Relaxed point defects in Cu2CdGeSeS3 (Cm)

Each is one defect in a periodic cell, named by the atoms that it adds and removes. Nearby atoms may have rearranged, and its site needn't be the most stable one. Unless it was free, the lattice is the bulk crystal's, which may come from another functional.

One interstitial Zn atom (Cd6Cu12Ge6S18Se6Zn), loosely relaxed in r2SCAN:
49
Lattice="3.8793 -7.861 -5.3175 3.9934 -7.861 5.3078 -7.8726 -7.861 0.0097" pbc="T T T"
S -1.939 -13.592 -4.12
S 1.901 -9.682 -4.097
Cd -2.007 -15.7 -2.733
Cd 2.002 -11.822 -2.667
Cd -1.961 -7.953 -2.693
Ge 1.899 -7.929 -2.68
Zn -1.786 -11.866 -2.447
Cd 1.882 -4.033 -2.38
Se -0.055 -19.656 -1.479
S 0.12 -15.68 -1.312
S 4.13 -11.828 -1.256
S 0.148 -7.898 -1.265
Se 3.751 -15.719 -1.2
Se -4.104 -7.891 -1.189
Se 3.753 -7.904 -1.197
S -3.76 -11.837 -1.144
Se -0.278 -3.944 -1.07
Se 0.033 -11.793 -1.028
Cu 0.078 -21.754 -0.029
Cu 3.991 -17.832 -0.004
Cu 0.013 -17.531 -0.049
Cu -3.868 -5.799 0.015
Cu 0.109 -13.904 0.12
Cu -3.936 -13.705 0.102
Cu 4.006 -13.663 0.085
Cu -3.925 -9.971 0.086
Cu 3.998 -9.983 0.054
Cu 0.088 -9.694 0.127
Cu 0.023 -6.09 0.082
Cu 0.015 -1.823 0.1
S 2.037 -17.9 1.18
S -1.939 -14.036 1.162
S -5.913 -10.013 1.229
S -1.951 -9.588 1.166
S -1.961 -6.088 1.226
S 1.953 -5.753 1.223
Ge 0.19 -19.62 1.26
S -1.971 -17.553 1.262
S 5.925 -13.989 1.255
S 2.051 -13.628 1.283
S 2.052 -10.03 1.268
Cd -1.72 -11.813 2.342
Ge -1.945 -15.748 2.625
Ge 1.977 -11.825 2.629
Ge -1.972 -7.863 2.622
Cd 2.017 -7.891 2.628
Ge 1.917 -3.95 2.568
S -3.732 -15.764 4.022
S 0.188 -11.817 3.993

One interstitial Zn atom (Cd6Cu12Ge6S18Se6Zn, charge +1, atomic moments summing to 0.8 μB), relaxed in r2SCAN:
49
Lattice="3.8793 -7.861 -5.3175 3.9934 -7.861 5.3078 -7.8726 -7.861 0.0097" pbc="T T T"
S 1.916 -9.498 -4.223
S -2.022 -13.574 -4.142
Cd 1.776 -11.549 -2.842
Cd -1.966 -15.696 -2.721
Ge -2.059 -11.821 -2.718
Ge 1.87 -7.786 -2.747
S 4.064 -11.763 -1.434
Se 3.781 -15.787 -1.331
S -3.833 -11.851 -1.333
Se 3.724 -7.888 -1.278
S 0.13 -7.838 -1.304
Se -0.174 -3.859 -1.271
Se -0.146 -19.64 -1.21
S -0.004 -15.785 -1.165
Se -0.212 -11.836 -1.232
Se -4.086 -7.853 -1.242
Cu -3.924 -9.982 -0.05
Cu 0.02 -21.722 0.042
Cu -3.89 -13.715 -0.026
Cu 3.946 -13.664 -0.046
Cu 3.936 -9.925 0.049
Cu -0.009 -9.726 -0.047
Cu 0.042 -5.943 -0.049
Cu -3.985 -5.741 -0.049
Cu 0.046 -1.815 0.015
Cu 3.965 -17.95 0.12
Cu 0.004 -17.632 0.102
Cu -0.005 -13.898 0.054
S 5.894 -13.887 1.147
S 1.972 -13.592 1.13
S 1.939 -10.087 1.097
S -5.874 -9.962 1.135
S -1.981 -9.809 1.07
S -1.953 -5.879 1.129
S 1.973 -17.891 1.199
S -2.003 -17.505 1.198
S -1.997 -13.964 1.193
S 1.975 -5.71 1.242
Cd 2.043 -15.717 2.545
Cd -1.903 -11.829 2.54
Ge -2.218 -7.993 2.514
Cd -1.917 -19.639 2.552
Ge -1.954 -15.724 2.591
Ge 1.969 -11.828 2.551
Ge -5.798 -11.671 2.573
Cd 2.179 -8.069 2.568
Zn -0.085 -5.938 2.58
S 0.197 -11.772 3.945
S -3.692 -15.687 4.03

One interstitial Zn atom (Cd12Cu24Ge12S36Se12Zn, charge +2), relaxed in r2SCAN:
97
Lattice="-11.866 0 -5.2981 -0.1141 7.861 -10.6253 -0.1141 -7.861 -10.6253" pbc="T T T"
Cd -10.064 0.033 -23.992
S -7.978 0.005 -22.552
Se -4.369 0.004 -22.501
Cu -8.08 -1.817 -21.199
Cu -8.098 1.851 -21.228
S -6.123 -2.155 -20.061
S -10.075 -1.78 -20.065
S -10.081 1.764 -20.075
S -6.142 2.144 -20.076
Cd -10.039 -3.945 -18.707
Ge -10.104 0.002 -18.659
Cd -6.089 0.004 -18.693
Ge -2.23 0.036 -18.672
Cd -10.009 3.906 -18.695
S -7.949 -3.939 -17.255
S -3.986 -0.008 -17.256
S -11.859 -0.018 -17.23
Se -8.249 -0.027 -17.176
Se -0.363 -0.009 -17.203
S -7.925 3.919 -17.235
Se -4.312 3.913 -17.165
Se -4.375 -3.956 -17.117
Cu -7.981 2.028 -15.968
Cu -7.996 5.804 -15.962
Cu -8.045 -5.777 -15.923
Cu -8.026 -2.099 -15.915
Cu -0.186 -2.034 -15.883
Cu -4.114 -1.841 -15.924
Cu -11.973 1.847 -15.928
Cu -4.104 1.835 -15.923
Cu -0.176 2.06 -15.926
Cu -11.948 6.029 -15.94
S -6.099 -6.106 -14.769
S -10.027 -5.722 -14.779
S -10.037 -2.227 -14.803
S -2.162 -2.176 -14.779
S -2.147 2.139 -14.764
S -9.98 5.764 -14.808
S -6.083 -1.768 -14.746
S -6.075 1.772 -14.738
S -9.989 2.149 -14.668
S -6.083 6.076 -14.749
Ge -10.041 -3.976 -13.352
Ge -2.178 -3.952 -13.375
Cd -6.052 -3.95 -13.403
Cd -9.76 -0.216 -13.368
Cd -2.074 -0.02 -13.405
Cd -5.977 3.931 -13.379
Ge -9.894 4.07 -13.36
Ge -6.057 -0.001 -13.334
Ge -2.145 3.902 -13.349
S -3.944 -3.961 -11.976
S -11.795 3.975 -12.028
S -11.815 -3.964 -11.949
Se -0.323 -3.958 -11.9
Se -8.191 -3.937 -11.872
S -7.79 0.008 -11.875
S -3.893 3.943 -11.925
Se -0.29 3.928 -11.854
Se -4.201 -0.014 -11.85
Se -8.124 3.961 -11.822
Cu -0.127 -1.896 -10.652
Cu -0.114 -6.022 -10.631
Cu -4.056 -5.781 -10.617
Cu -4.065 -2.132 -10.635
Cu -7.965 -1.879 -10.602
Cu -7.94 1.869 -10.576
Cu -11.917 2.092 -10.612
Cu -4.064 2.093 -10.647
Cu -4.052 5.796 -10.615
Cu -11.866 -2.272 -10.466
S -2.093 -6.083 -9.479
S -2.105 -1.853 -9.498
S -9.955 1.767 -9.482
S -2.068 6.16 -9.511
S -6.02 -2.194 -9.445
S -9.93 -1.787 -9.441
S -2.097 1.752 -9.359
S -5.992 2.154 -9.426
Cd -2.068 -3.985 -8.062
Cd -6.018 -0.033 -8.098
Cd -2.261 4.146 -8.08
Ge -6.046 -3.962 -8.029
Ge -2.234 -0.163 -8.043
Ge -9.993 0 -8.048
Zn -0.111 1.949 -7.997
Ge -6.077 3.936 -8.029
Se -0.254 -0.089 -6.62
S -11.754 0.005 -6.645
Se -8.14 0.02 -6.569
S -3.929 -0.048 -6.601
Cu -3.992 -1.886 -5.267
Cu -4.001 1.799 -5.28
S -2.029 2.138 -4.174
S -2.018 -2.178 -4.13
Cd -2 -0.008 -2.769
Ge -5.997 -0.006 -2.721
